Relaxed surfaces of Hf13N24Y10 (P-3m1)

Miller indices refer to the conventional cell with roughly a = 3.3 Å, c = 62.1 Å. A slab's termination, or an adsorbate's site, needn't be the most stable one. Unless it was free, the lattice is the bulk crystal's, which may come from another functional.

A (0001) slab (13 Hf, 24 N and 10 Y atoms), relaxed in r2SCAN:
47
Lattice="3.3111 0 0 -1.6555 2.8675 0 0 0 76.7556" pbc="T T F"
N 0 1.912 7.553
Hf 1.656 0.956 8.24
N 0 0 9.908
Hf 0 1.912 11.061
N 1.656 0.956 12.292
Y 0 0 13.826
N 0 1.912 15.316
Hf 1.656 0.956 16.536
N 0 0 17.773
Y 0 1.912 19.271
N 1.656 0.956 20.772
Hf 0 0 21.996
N 0 1.912 23.231
Y 1.656 0.956 24.732
N 0 0 26.225
Hf 0 1.912 27.46
N 1.656 0.956 28.69
Y 0 0 30.186
N 0 1.912 31.69
Hf 1.656 0.956 32.918
N 0 0 34.147
Y 0 1.912 35.649
N 1.656 0.956 37.147
Hf 0 0 38.378
N 0 1.912 39.608
Y 1.656 0.956 41.106
N 0 0 42.608
Hf 0 1.912 43.837
N 1.656 0.956 45.066
Y 0 0 46.569
N 0 1.912 48.065
Hf 1.656 0.956 49.296
N 0 0 50.531
Y 0 1.912 52.023
N 1.656 0.956 53.525
Hf 0 0 54.759
N 0 1.912 55.984
Y 1.656 0.956 57.485
N 0 0 58.983
Hf 0 1.912 60.219
N 1.656 0.956 61.44
Y 0 0 62.93
N 0 1.912 64.463
Hf 1.656 0.956 65.695
N 0 0 66.848
Hf 0 1.912 68.516
N 1.656 0.956 69.202

A (01-13) slab (52 Hf, 96 N and 40 Y atoms), relaxed in r2SCAN with the first 72 atoms held:
188
Lattice="3.3111 0 0 -1.6555 63.7908 0 0 0 26.653" pbc="T T F"
Y 0 19.18 11.225
N 0 4.187 11.336
N 0 32.699 11.314
Hf 0 47.181 11.273
Y 1.656 24.707 11.437
N 1.656 9.727 11.547
Hf 1.656 52.718 11.484
Hf 0 30.386 11.629
N 1.656 37.436 11.634
Hf 0 58.253 11.695
N 0 15.261 11.758
N 0 42.994 11.842
Hf 0 0 11.906
N 1.656 20.797 11.969
Hf 1.656 5.538 12.117
N 1.656 48.529 12.054
N 0 26.355 12.178
Hf 1.656 33.404 12.183
Hf 0 11.073 12.328
N 0 54.063 12.265
Y 0 39.084 12.374
Hf 1.656 16.61 12.539
N 1.656 31.092 12.498
N 1.656 59.604 12.476
Y 1.656 44.61 12.587
N 1.656 1.348 12.687
Hf 0 22.15 12.75
Y 0 50.141 12.799
N 0 6.883 12.898
N 0 35.204 12.903
Hf 1.656 27.703 12.959
Y 1.656 55.683 13.009
N 1.656 12.419 13.11
N 1.656 40.689 13.121
Y 0 61.217 13.221
N 0 17.958 13.32
N 0 46.22 13.333
Y 0 2.961 13.432
N 1.656 23.488 13.532
N 1.656 51.759 13.543
Y 1.656 8.494 13.644
Hf 1.656 36.474 13.694
N 0 28.974 13.75
N 0 57.295 13.755
Y 0 14.037 13.854
Hf 0 42.028 13.903
N 1.656 62.829 13.966
Y 1.656 19.567 14.066
Hf 1.656 47.567 14.114
N 1.656 4.574 14.177
N 1.656 33.086 14.155
Y 0 25.094 14.278
Hf 0 53.104 14.325
N 0 10.114 14.388
Hf 1.656 30.773 14.47
N 0 37.823 14.475
Hf 1.656 58.639 14.536
N 1.656 15.648 14.599
Hf 1.656 0.387 14.747
N 1.656 43.381 14.684
N 0 21.183 14.811
N 0 48.916 14.895
Hf 0 5.925 14.958
N 1.656 26.742 15.019
Hf 0 33.791 15.024
N 1.656 54.45 15.106
Hf 1.656 11.46 15.169
Y 1.656 39.47 15.216
N 0 31.478 15.339
N 0 59.99 15.317
Hf 0 16.997 15.38
Y 0 44.997 15.428
Y 0 2.314 7.774
Y 1.656 7.834 7.974
N 0 45.632 7.963
N 1.656 22.928 8.148
N 1.656 33.356 8.128
Y 0 13.359 8.181
N 1.656 51.206 8.163
Y 1.656 18.873 8.386
Y 0 24.266 8.402
N 0 28.276 8.365
N 0 56.766 8.379
Hf 1.656 35.379 8.453
Hf 0 41.178 8.45
Hf 1.656 46.669 8.52
N 1.656 3.782 8.593
N 1.656 62.302 8.563
N 0 36.675 8.746
Hf 0 52.232 8.731
N 0 9.301 8.794
Hf 1.656 29.428 8.881
Hf 1.656 57.796 8.945
N 1.656 14.833 9.008
N 1.656 42.457 9.045
Hf 0 63.367 9.046
N 0 20.284 9.19
Hf 0 32.737 9.222
Hf 0 5.113 9.34
N 0 30.766 9.426
Y 1.656 38.524 9.384
N 0 48.121 9.355
N 1.656 25.841 9.493
Hf 1.656 10.631 9.553
Y 0 44.151 9.588
N 1.656 53.678 9.577
Hf 0 16.157 9.771
Hf 1.656 21.797 9.769
Y 1.656 49.686 9.756
N 0 59.233 9.798
N 0 1.094 9.91
N 1.656 6.522 10.033
Hf 0 27.105 10.006
Y 0 55.241 9.965
N 0 12.047 10.244
Y 1.656 60.821 10.179
N 0 40.24 10.281
N 1.656 17.595 10.446
N 1.656 34.892 10.391
N 1.656 45.796 10.486
Y 1.656 2.547 10.611
N 0 23.1 10.701
N 0 51.347 10.701
Y 0 8.058 10.812
N 1.656 28.644 10.868
N 1.656 56.891 10.913
Y 1.656 13.586 11.021
Hf 0 36.116 10.989
Hf 1.656 41.605 11.099
N 0 62.464 11.149
N 0 1.713 15.504
Hf 1.656 22.573 15.554
Y 1.656 50.592 15.632
N 1.656 7.287 15.74
Hf 0 28.061 15.664
N 1.656 35.534 15.785
Y 0 56.12 15.841
N 0 12.831 15.952
N 0 41.078 15.951
Y 1.656 61.631 16.042
N 1.656 18.381 16.167
N 1.656 46.582 16.207
N 1.656 29.285 16.262
N 0 23.937 16.372
N 0 52.131 16.409
Y 1.656 3.357 16.474
Hf 0 37.072 16.647
N 1.656 57.655 16.62
Y 0 8.937 16.688
N 0 63.084 16.743
N 0 4.944 16.855
Y 1.656 14.492 16.897
Hf 1.656 42.381 16.884
Hf 0 48.02 16.882
N 1.656 10.5 17.076
Y 0 20.026 17.065
Hf 1.656 53.547 17.1
N 0 33.412 17.227
N 1.656 38.336 17.16
N 0 16.056 17.298
Y 1.656 25.653 17.269
Hf 0 59.064 17.313
Hf 0 31.44 17.431
N 0 43.894 17.463
Hf 0 0.811 17.607
N 1.656 21.721 17.608
N 1.656 49.344 17.645
Hf 1.656 6.381 17.708
Hf 1.656 34.749 17.772
Hf 0 11.946 17.922
N 0 27.502 17.907
N 0 54.877 17.859
N 1.656 1.875 18.09
Hf 1.656 17.508 18.133
N 1.656 60.395 18.059
Hf 0 22.999 18.203
Hf 1.656 28.799 18.2
N 0 7.412 18.274
N 0 35.901 18.288
Y 0 39.912 18.251
Y 1.656 45.305 18.266
N 1.656 12.971 18.49
N 1.656 30.821 18.525
N 1.656 41.25 18.505
Y 0 50.818 18.472
N 0 18.545 18.69
Y 1.656 56.344 18.679
Y 0 61.863 18.879

A (01-11) slab (52 Hf, 96 N and 40 Y atoms), relaxed in r2SCAN with the first 80 atoms held:
188
Lattice="3.3111 0 0 -1.6555 63.2731 0 0 0 28.522" pbc="T T F"
N 1.656 20.707 11.895
N 1.656 62.13 11.93
N 0 40.286 11.964
Hf 1.656 16.486 12.087
Hf 1.656 57.906 12.121
Hf 0 36.036 12.157
N 1.656 12.261 12.278
N 0 32.62 12.312
N 1.656 53.683 12.313
Hf 0 30.289 12.417
Y 1.656 8.304 12.458
Y 1.656 49.728 12.492
N 1.656 4.351 12.637
N 0 26.224 12.602
N 1.656 45.775 12.672
Hf 1.656 0.13 12.829
Hf 0 21.985 12.794
Hf 1.656 41.548 12.863
N 0 17.758 12.986
N 0 59.182 13.02
N 1.656 37.309 13.056
Y 0 13.805 13.165
Hf 1.656 33.244 13.24
Y 0 55.229 13.2
N 0 9.85 13.345
N 1.656 30.913 13.346
N 0 51.272 13.379
Hf 0 5.627 13.536
Hf 1.656 27.497 13.501
Hf 0 47.047 13.571
N 0 1.403 13.728
N 1.656 23.247 13.694
N 0 42.826 13.762
Y 1.656 19.294 13.873
Y 0 38.884 13.941
Y 1.656 60.721 13.907
N 1.656 15.343 14.052
N 0 34.972 14.119
N 1.656 56.767 14.087
Hf 1.656 11.121 14.244
Hf 1.656 52.542 14.278
N 1.656 6.896 14.435
N 0 28.691 14.403
N 1.656 48.32 14.47
Y 1.656 2.942 14.615
Y 0 24.779 14.581
Y 1.656 44.369 14.649
N 0 20.837 14.76
N 1.656 40.416 14.828
N 0 62.26 14.794
Hf 0 16.616 14.951
Hf 1.656 36.166 15.021
Hf 0 58.036 14.986
N 0 12.391 15.143
N 1.656 32.75 15.176
N 0 53.813 15.177
Y 0 8.434 15.322
Hf 1.656 30.419 15.282
Y 0 49.858 15.357
N 0 4.481 15.502
N 1.656 26.354 15.466
N 0 45.905 15.536
Hf 0 0.26 15.693
Hf 1.656 22.114 15.659
Hf 0 41.678 15.728
N 1.656 17.888 15.85
N 0 37.439 15.92
N 1.656 59.312 15.885
Y 1.656 13.935 16.03
Hf 0 33.374 16.105
Y 1.656 55.359 16.064
N 1.656 9.98 16.209
N 0 31.043 16.21
N 1.656 51.402 16.244
Hf 1.656 5.757 16.401
Hf 0 27.627 16.365
Hf 1.656 47.177 16.435
N 1.656 1.533 16.592
N 0 23.377 16.558
N 1.656 42.956 16.627
N 0 51.075 8.033
Y 1.656 19.143 8.189
Y 0 38.655 8.283
N 1.656 15.215 8.649
Hf 1.656 52.085 8.671
N 1.656 56.707 8.684
Y 1.656 2.813 8.924
N 0 34.622 8.874
N 0 28.871 8.999
N 0 20.557 9.114
Hf 0 16.262 9.204
N 1.656 40.083 9.179
Hf 0 57.682 9.343
Hf 1.656 35.712 9.362
N 0 62.222 9.354
Hf 1.656 29.814 9.549
Y 0 49.482 9.507
Y 0 8.297 9.61
N 0 53.491 9.588
N 0 4.205 9.873
N 1.656 31.831 9.91
Hf 1.656 63.234 9.939
N 1.656 26.206 10.015
Hf 1.656 21.744 10.088
Hf 0 41.288 10.146
N 0 45.86 10.103
Y 1.656 55.032 10.105
Y 1.656 13.661 10.162
N 1.656 17.709 10.183
Hf 0 33.071 10.266
N 0 37.242 10.255
N 1.656 59.042 10.317
Hf 0 27.283 10.433
N 1.656 9.688 10.552
N 1.656 51.094 10.552
Hf 1.656 5.463 10.734
Hf 1.656 46.84 10.747
Y 0 60.597 10.829
N 1.656 1.396 10.938
N 0 23.029 10.859
N 1.656 42.595 10.901
Y 0 19.103 11.017
Y 1.656 38.663 11.099
N 0 15.202 11.205
N 0 56.61 11.218
N 1.656 34.804 11.334
N 0 6.809 11.55
Hf 0 10.94 11.458
Y 1.656 24.656 11.517
N 1.656 28.846 11.499
Hf 0 52.424 11.455
Y 0 44.198 11.55
Y 0 2.783 11.766
N 0 48.275 11.772
N 0 15.388 16.75
Y 0 60.88 16.756
Y 0 19.465 16.972
N 1.656 34.817 17.023
Y 1.656 39.007 17.005
N 0 56.854 16.972
Hf 0 11.239 17.067
Hf 0 52.723 17.064
N 1.656 28.859 17.188
N 0 7.053 17.304
N 0 48.461 17.317
Y 1.656 25 17.423
Y 0 44.56 17.505
N 1.656 21.068 17.621
N 1.656 62.267 17.584
Y 0 3.066 17.693
N 0 40.634 17.663
Hf 1.656 16.823 17.775
Hf 1.656 58.2 17.788
N 1.656 12.569 17.97
N 1.656 53.975 17.97
Hf 0 36.38 18.089
N 1.656 4.62 18.205
N 0 26.421 18.267
Hf 0 30.592 18.256
N 1.656 45.954 18.339
Y 1.656 8.631 18.417
N 0 17.803 18.419
Hf 0 22.375 18.376
Hf 1.656 41.919 18.434
Y 1.656 50.002 18.36
N 1.656 37.457 18.507
Hf 1.656 0.429 18.583
N 1.656 31.832 18.612
N 0 59.458 18.649
N 0 10.172 18.934
Y 0 55.366 18.912
Y 0 14.181 19.015
Hf 1.656 33.849 18.973
N 0 1.441 19.168
Hf 0 5.981 19.179
Hf 1.656 27.951 19.16
N 1.656 23.58 19.343
Hf 0 47.4 19.318
N 0 43.106 19.408
N 0 34.792 19.523
N 0 29.041 19.648
Y 1.656 60.85 19.598
N 1.656 6.956 19.838
Hf 1.656 11.578 19.851
N 1.656 48.447 19.873
Y 0 25.008 20.239
Y 1.656 44.519 20.333
N 0 12.588 20.489

A (01-13) slab (52 Hf, 96 N and 40 Y atoms), relaxed in r2SCAN with the first 70 atoms held:
188
Lattice="3.3111 0 0 -1.6555 63.7908 0 0 0 26.5649" pbc="T T F"
Hf 0 41.254 11.174
N 1.656 62.056 11.236
Y 1.656 18.794 11.336
N 1.656 3.801 11.448
N 1.656 32.313 11.426
Hf 1.656 46.794 11.384
Y 0 24.32 11.549
Hf 0 52.331 11.595
N 0 9.341 11.658
Hf 1.656 30 11.741
N 0 37.049 11.746
Hf 1.656 57.866 11.807
N 1.656 14.875 11.87
N 1.656 42.607 11.954
Hf 0 63.404 12.018
N 0 20.41 12.081
Hf 0 5.151 12.229
N 0 48.143 12.165
N 1.656 25.968 12.289
Hf 0 33.018 12.295
Hf 1.656 10.687 12.44
N 1.656 53.677 12.377
Y 1.656 38.697 12.486
N 0 30.705 12.609
N 0 59.217 12.587
Hf 0 16.223 12.651
Y 0 44.224 12.699
N 0 0.962 12.799
Hf 1.656 21.763 12.862
Y 1.656 49.754 12.911
N 1.656 6.496 13.01
N 1.656 34.817 13.014
Hf 0 27.317 13.07
Y 0 55.296 13.121
N 0 12.032 13.221
N 0 40.303 13.232
Y 1.656 60.83 13.333
N 1.656 17.571 13.432
N 1.656 45.833 13.444
Y 1.656 2.574 13.544
N 0 23.101 13.644
N 0 51.372 13.655
Y 0 8.108 13.755
Hf 0 36.087 13.806
N 1.656 28.587 13.862
N 1.656 56.908 13.866
Y 1.656 13.65 13.966
Hf 1.656 41.641 14.015
N 0 62.442 14.078
Y 0 19.18 14.178
Hf 0 47.181 14.226
N 0 4.187 14.289
N 0 32.699 14.267
Y 1.656 24.707 14.39
Hf 1.656 52.718 14.437
N 1.656 9.727 14.5
Hf 0 30.386 14.582
N 1.656 37.436 14.587
Hf 0 58.253 14.648
N 0 15.261 14.711
N 0 42.994 14.795
Hf 0 0 14.859
N 1.656 20.797 14.922
N 1.656 48.529 15.007
Hf 1.656 5.538 15.07
N 0 26.355 15.131
Hf 1.656 33.404 15.136
N 0 54.063 15.218
Hf 0 11.073 15.281
Y 0 39.084 15.327
Y 1.656 60.184 7.675
Y 1.656 1.909 7.873
Y 0 7.438 8.082
N 1.656 17.07 8.074
N 1.656 45.262 8.068
N 0 32.973 8.237
Y 1.656 12.96 8.285
Y 0 18.431 8.34
N 0 22.56 8.268
N 0 50.84 8.281
Y 1.656 23.884 8.519
N 1.656 27.898 8.478
Hf 1.656 40.796 8.543
N 1.656 56.379 8.463
N 0 61.648 8.493
Hf 0 34.996 8.564
Hf 0 46.296 8.629
N 0 3.379 8.696
Hf 1.656 51.87 8.847
N 1.656 8.912 8.907
N 1.656 36.294 8.859
Hf 0 57.443 8.945
Hf 0 29.048 8.994
N 0 14.373 9.083
N 0 42.085 9.139
Hf 1.656 62.981 9.241
Hf 1.656 32.357 9.333
N 1.656 19.996 9.393
Hf 1.656 4.707 9.454
N 1.656 30.385 9.54
Y 0 38.145 9.492
N 1.656 47.745 9.467
N 0 25.471 9.616
Hf 0 10.238 9.67
Hf 1.656 15.901 9.656
Y 1.656 43.778 9.687
N 0 53.31 9.699
N 1.656 58.961 9.812
N 1.656 0.598 9.933
Hf 0 21.364 9.86
Y 0 49.31 9.862
N 0 6.123 10.145
Hf 1.656 26.724 10.118
Y 1.656 54.897 10.078
N 1.656 11.674 10.346
N 1.656 39.87 10.381
N 0 34.504 10.502
Y 0 60.414 10.511
N 0 17.184 10.617
N 0 45.415 10.593
Y 0 2.132 10.712
N 1.656 50.967 10.814
Y 1.656 7.666 10.922
N 1.656 22.744 10.867
N 0 28.268 10.986
N 0 56.54 11.05
Y 0 13.256 11.122
Hf 1.656 35.732 11.099
Hf 1.656 16.625 15.446
N 1.656 59.58 15.405
Y 1.656 44.626 15.538
N 1.656 1.363 15.639
N 1.656 31.127 15.558
Hf 0 22.178 15.671
Y 0 50.201 15.741
Hf 1.656 27.671 15.777
N 0 6.905 15.852
N 0 35.154 15.898
Y 1.656 55.706 15.943
N 1.656 12.448 16.065
N 1.656 40.695 16.058
N 0 17.984 16.27
N 0 46.198 16.316
N 0 28.885 16.368
Y 0 61.223 16.375
N 1.656 23.549 16.478
N 1.656 51.734 16.52
Y 0 3.013 16.588
N 0 57.159 16.643
Y 1.656 8.567 16.796
Hf 1.656 36.701 16.756
N 1.656 62.811 16.755
N 1.656 4.576 16.975
Y 0 14.082 16.953
Hf 0 41.999 16.99
Hf 1.656 47.633 16.993
Y 1.656 19.671 17.097
N 0 10.126 17.197
Hf 0 53.14 17.214
N 0 37.964 17.268
Y 0 25.256 17.385
N 1.656 33.068 17.387
N 1.656 15.776 17.508
Hf 1.656 58.678 17.508
Hf 1.656 0.457 17.609
Hf 1.656 31.103 17.615
N 1.656 43.511 17.57
N 0 21.312 17.736
Hf 0 6.02 17.824
N 0 48.953 17.757
Hf 0 34.4 17.898
Hf 1.656 11.577 18.036
N 1.656 27.118 18.023
N 1.656 54.472 17.961
N 0 59.742 17.991
Hf 0 17.024 18.102
N 0 1.488 18.173
Hf 1.656 22.601 18.312
Hf 0 28.412 18.302
N 1.656 7.046 18.389
N 1.656 35.561 18.412
Y 1.656 39.531 18.364
Y 0 44.917 18.378
N 0 12.612 18.591
N 0 40.87 18.614
Y 1.656 50.423 18.583
N 0 30.426 18.667
Y 0 55.937 18.779

A (10-10) slab (52 Hf, 96 N and 40 Y atoms), relaxed in r2SCAN with the first 79 atoms held:
188
Lattice="3.3111 0 0 0 63.2081 0 0 0 28.6815" pbc="T T F"
N 1.656 1.231 12.429
Hf 1.656 5.459 12.429
N 1.656 9.687 12.429
Y 1.656 13.646 12.429
N 1.656 17.603 12.429
Hf 1.656 21.834 12.429
N 1.656 26.077 12.429
Hf 1.656 30.146 12.429
N 1.656 32.48 12.429
Hf 1.656 35.9 12.429
N 1.656 40.154 12.429
Y 1.656 44.111 12.429
N 1.656 48.066 12.429
Hf 1.656 52.293 12.429
N 1.656 56.522 12.429
Y 1.656 60.48 12.429
Y 0 2.728 13.385
N 0 6.686 13.385
Hf 0 10.915 13.385
N 0 15.142 13.385
Y 0 19.097 13.385
N 0 23.054 13.385
Hf 0 27.308 13.385
N 0 30.728 13.385
Hf 0 33.062 13.385
N 0 37.131 13.385
Hf 0 41.374 13.385
N 0 45.605 13.385
Y 0 49.562 13.385
N 0 53.521 13.385
Hf 0 57.749 13.385
N 0 61.977 13.385
Hf 1.656 0 14.341
N 1.656 4.226 14.341
Y 1.656 8.182 14.341
N 1.656 12.143 14.341
Hf 1.656 16.373 14.341
N 1.656 20.598 14.341
Y 1.656 24.545 14.341
N 1.656 28.46 14.341
N 1.656 34.748 14.341
Y 1.656 38.664 14.341
N 1.656 42.61 14.341
Hf 1.656 46.835 14.341
N 1.656 51.065 14.341
Y 1.656 55.026 14.341
N 1.656 58.982 14.341
N 0 1.231 15.297
Hf 0 5.459 15.297
N 0 9.687 15.297
Y 0 13.646 15.297
N 0 17.603 15.297
Hf 0 21.834 15.297
N 0 26.077 15.297
Hf 0 30.146 15.297
N 0 32.48 15.297
Hf 0 35.9 15.297
N 0 40.154 15.297
Y 0 44.111 15.297
N 0 48.066 15.297
Hf 0 52.293 15.297
N 0 56.522 15.297
Y 0 60.48 15.297
Y 1.656 2.728 16.252
N 1.656 6.686 16.252
Hf 1.656 10.915 16.252
N 1.656 15.142 16.252
Y 1.656 19.097 16.252
N 1.656 23.054 16.252
Hf 1.656 27.308 16.252
N 1.656 30.728 16.252
Hf 1.656 33.062 16.252
N 1.656 37.131 16.252
Hf 1.656 41.374 16.252
N 1.656 45.605 16.252
Y 1.656 49.562 16.252
N 1.656 53.521 16.252
Hf 1.656 57.749 16.252
N 1.656 61.977 16.252
Y 0 2.831 7.699
Y 0 19.199 7.698
N 0 15.245 7.977
N 0 62.091 7.998
Y 1.656 8.305 8.629
Hf 1.656 16.271 8.568
Hf 1.656 63.118 8.587
N 1.656 4.186 8.701
N 1.656 20.567 8.689
Y 1.656 38.735 8.688
N 1.656 28.891 8.951
N 1.656 51.124 8.974
N 1.656 34.65 9.087
Y 0 13.633 9.429
Y 0 60.466 9.433
Hf 0 29.809 9.542
N 0 1.341 9.622
Hf 0 5.416 9.614
N 0 9.649 9.649
N 0 17.678 9.616
Hf 0 35.719 9.622
Hf 0 21.707 9.719
N 0 40.118 9.66
Hf 0 52.099 9.655
N 0 26.179 9.845
N 0 56.743 9.869
N 0 31.81 9.991
Hf 1.656 27.236 10.31
Y 1.656 49.432 10.35
Hf 1.656 33.033 10.405
Y 1.656 2.706 10.539
N 1.656 6.717 10.495
N 1.656 15.132 10.526
Y 1.656 19.033 10.526
N 1.656 22.96 10.541
Hf 1.656 57.698 10.546
N 1.656 61.997 10.54
Hf 1.656 10.847 10.606
N 1.656 37.205 10.583
N 1.656 53.466 10.646
Hf 1.656 41.297 10.692
N 1.656 45.673 10.851
Y 0 55.011 11.23
Y 0 24.559 11.27
N 0 28.749 11.444
Hf 0 0.026 11.453
N 0 4.252 11.48
Y 0 8.13 11.474
N 0 12.146 11.515
Hf 0 16.385 11.451
N 0 20.578 11.473
N 0 34.71 11.549
Y 0 38.584 11.493
N 0 42.509 11.541
Hf 0 46.683 11.452
N 0 51.01 11.494
N 0 59.073 11.644
N 0 4.233 16.986
N 0 20.699 17.14
N 0 28.498 17.133
Hf 0 0.146 17.235
N 0 12.202 17.191
Hf 0 16.526 17.23
Y 0 24.624 17.188
N 0 34.459 17.237
N 0 42.63 17.208
Hf 0 46.821 17.23
N 0 51.057 17.168
Y 0 55.066 17.192
N 0 58.988 17.175
Y 0 38.649 17.411
Y 0 8.205 17.458
N 1.656 1.156 17.829
N 1.656 17.536 17.831
N 1.656 9.744 18.04
Hf 1.656 21.91 17.989
Hf 1.656 5.488 18.063
N 1.656 26.003 18.099
N 1.656 40.248 18.14
Hf 1.656 52.359 18.08
N 1.656 56.429 18.093
Y 1.656 44.175 18.156
N 1.656 48.074 18.155
Y 1.656 13.775 18.328
Hf 1.656 30.175 18.276
Y 1.656 60.526 18.311
Hf 1.656 35.971 18.371
N 0 31.398 18.69
N 0 6.447 18.766
N 0 37.028 18.836
Hf 0 11.114 19.029
N 0 23.09 19.021
Hf 0 41.501 18.963
N 0 53.566 19.023
Hf 0 27.489 19.06
Hf 0 33.398 19.139
N 0 45.528 19.065
Hf 0 57.857 19.127
Y 0 49.573 19.251
N 1.656 28.558 19.594
N 1.656 12.088 19.71
N 1.656 34.317 19.731
N 1.656 58.877 19.725
Y 1.656 24.473 19.993
N 1.656 42.64 19.993
Y 1.656 54.932 20.03
Hf 1.656 46.935 20.113
N 0 47.961 20.704
Y 0 44.008 20.983

A (01-12) slab (52 Hf, 96 N and 40 Y atoms), relaxed in r2SCAN with the first 107 atoms held:
188
Lattice="3.3111 0 0 0 63.4677 0 0 0 30.2399" pbc="T T F"
N 0 4.209 11.882
Y 1.656 13.676 11.983
N 1.656 34.865 11.98
N 0 23.133 12.085
Y 0 44.276 12.086
N 1.656 53.734 12.188
Hf 0 0 12.264
N 1.656 9.734 12.341
Y 0 19.192 12.442
N 0 40.335 12.444
N 1.656 28.603 12.548
Y 1.656 49.791 12.545
N 0 59.259 12.646
Hf 1.656 5.523 12.723
N 0 15.253 12.8
Hf 0 36.098 12.828
Y 1.656 24.703 12.902
N 1.656 45.851 12.903
Y 0 55.319 13.004
N 1.656 1.312 13.105
N 0 32.693 13.137
Hf 0 11.043 13.182
N 1.656 20.773 13.259
Hf 0 30.368 13.348
Hf 1.656 41.637 13.285
N 0 51.374 13.361
Y 1.656 60.837 13.463
N 0 6.832 13.564
Hf 1.656 16.565 13.641
N 0 26.316 13.716
N 1.656 37.411 13.669
Hf 0 47.162 13.744
N 1.656 56.895 13.82
Y 0 2.89 13.922
N 1.656 12.353 14.023
Hf 1.656 33.358 14.036
Hf 0 22.09 14.099
N 0 42.954 14.125
N 1.656 31.034 14.247
Hf 1.656 52.684 14.202
N 0 62.415 14.279
Y 1.656 8.408 14.381
N 0 17.876 14.481
Y 0 39.024 14.482
Hf 1.656 27.628 14.556
N 1.656 48.474 14.584
N 1.656 4.468 14.738
Hf 0 58.204 14.661
Y 0 13.936 14.839
N 0 35.124 14.836
N 1.656 23.392 14.941
Y 1.656 44.535 14.942
N 0 53.993 15.043
Hf 1.656 0.259 15.12
N 0 9.993 15.197
Y 1.656 19.451 15.298
N 1.656 40.594 15.299
N 0 28.862 15.404
Y 0 50.05 15.401
N 1.656 59.518 15.502
Hf 0 5.782 15.579
N 1.656 15.512 15.656
Hf 1.656 36.357 15.684
Y 0 24.962 15.758
N 0 46.11 15.759
Y 1.656 55.578 15.859
N 0 1.571 15.961
Hf 1.656 11.302 16.037
N 1.656 32.952 15.993
N 0 21.032 16.114
Hf 0 41.896 16.141
Hf 1.656 30.628 16.204
N 1.656 51.633 16.217
Y 0 61.096 16.318
N 1.656 7.091 16.42
Hf 0 16.824 16.496
N 0 37.67 16.524
N 1.656 26.575 16.571
Hf 1.656 47.421 16.599
N 0 57.154 16.676
Y 1.656 3.149 16.777
N 0 12.612 16.878
Hf 0 33.618 16.892
Hf 1.656 22.349 16.955
N 1.656 43.213 16.981
N 0 31.293 17.103
Hf 0 52.943 17.058
N 1.656 62.674 17.135
Y 0 8.667 17.236
N 1.656 18.135 17.337
Y 1.656 39.283 17.338
Hf 0 27.888 17.412
N 0 48.733 17.44
Hf 1.656 58.463 17.517
N 0 4.727 17.594
Y 1.656 14.195 17.695
N 1.656 35.383 17.692
N 0 23.651 17.796
Y 0 44.794 17.797
N 1.656 54.252 17.899
Hf 0 0.518 17.976
N 1.656 10.252 18.052
Y 0 19.71 18.154
N 0 40.853 18.155
N 1.656 29.121 18.26
Y 1.656 50.309 18.257
N 0 59.777 18.358
N 0 50.942 8.035
Y 0 2.549 8.254
N 1.656 56.611 8.443
Hf 1.656 51.979 8.624
Y 0 38.659 8.813
N 0 62.153 8.85
N 1.656 3.999 9.124
Hf 0 57.61 9.064
Hf 1.656 63.194 9.383
N 0 34.779 9.535
N 0 53.427 9.48
Y 1.656 19.085 9.634
Y 0 49.409 9.574
N 1.656 40.108 9.688
Y 1.656 54.996 9.929
Hf 1.656 35.806 10.018
N 1.656 59.023 9.967
Hf 0 5.226 10.052
N 1.656 32.4 10.081
Hf 1.656 30.481 10.153
N 0 1.185 10.321
N 1.656 15.119 10.31
N 0 45.767 10.394
Y 0 60.596 10.39
N 0 20.547 10.488
N 1.656 51.069 10.546
Hf 0 41.35 10.615
N 1.656 6.6 10.716
Hf 0 16.203 10.766
N 0 37.334 10.889
Hf 1.656 46.794 10.921
Hf 0 33.225 10.972
N 0 56.623 10.977
Y 1.656 2.595 11.083
N 1.656 26.16 11.242
N 0 30.426 11.211
N 1.656 42.632 11.349
Hf 1.656 21.817 11.414
Hf 0 52.439 11.386
N 1.656 62.18 11.443
Y 0 8.157 11.518
Y 1.656 38.716 11.644
N 1.656 17.735 11.673
Hf 0 27.289 11.746
Hf 1.656 57.988 11.835
N 0 48.308 11.889
Hf 1.656 6.063 18.273
N 1.656 1.636 18.439
N 0 15.666 18.359
Hf 0 36.697 18.494
Y 1.656 25.27 18.596
N 1.656 46.249 18.566
Y 0 55.708 18.721
Hf 0 11.528 18.832
Hf 1.656 42.168 18.826
N 1.656 21.354 18.891
N 0 33.559 19.028
N 1.656 37.826 18.998
N 0 7.323 19.185
Y 1.656 61.225 19.194
Hf 1.656 17.173 19.328
Hf 0 30.761 19.268
N 0 26.652 19.351
Hf 0 47.782 19.475
Hf 0 22.636 19.625
N 1.656 12.855 19.7
N 0 18.211 19.841
N 0 43.44 19.751
N 1.656 48.865 19.93
Y 1.656 8.883 20.075
Hf 1.656 33.505 20.087
Hf 1.656 28.18 20.221
N 1.656 31.586 20.16
N 1.656 23.878 20.553
Y 1.656 44.902 20.607
N 0 10.377 20.748
Y 0 14.491 20.694
N 0 29.207 20.705
Y 0 25.327 21.426
Hf 1.656 11.875 21.584
N 0 12.898 22.199
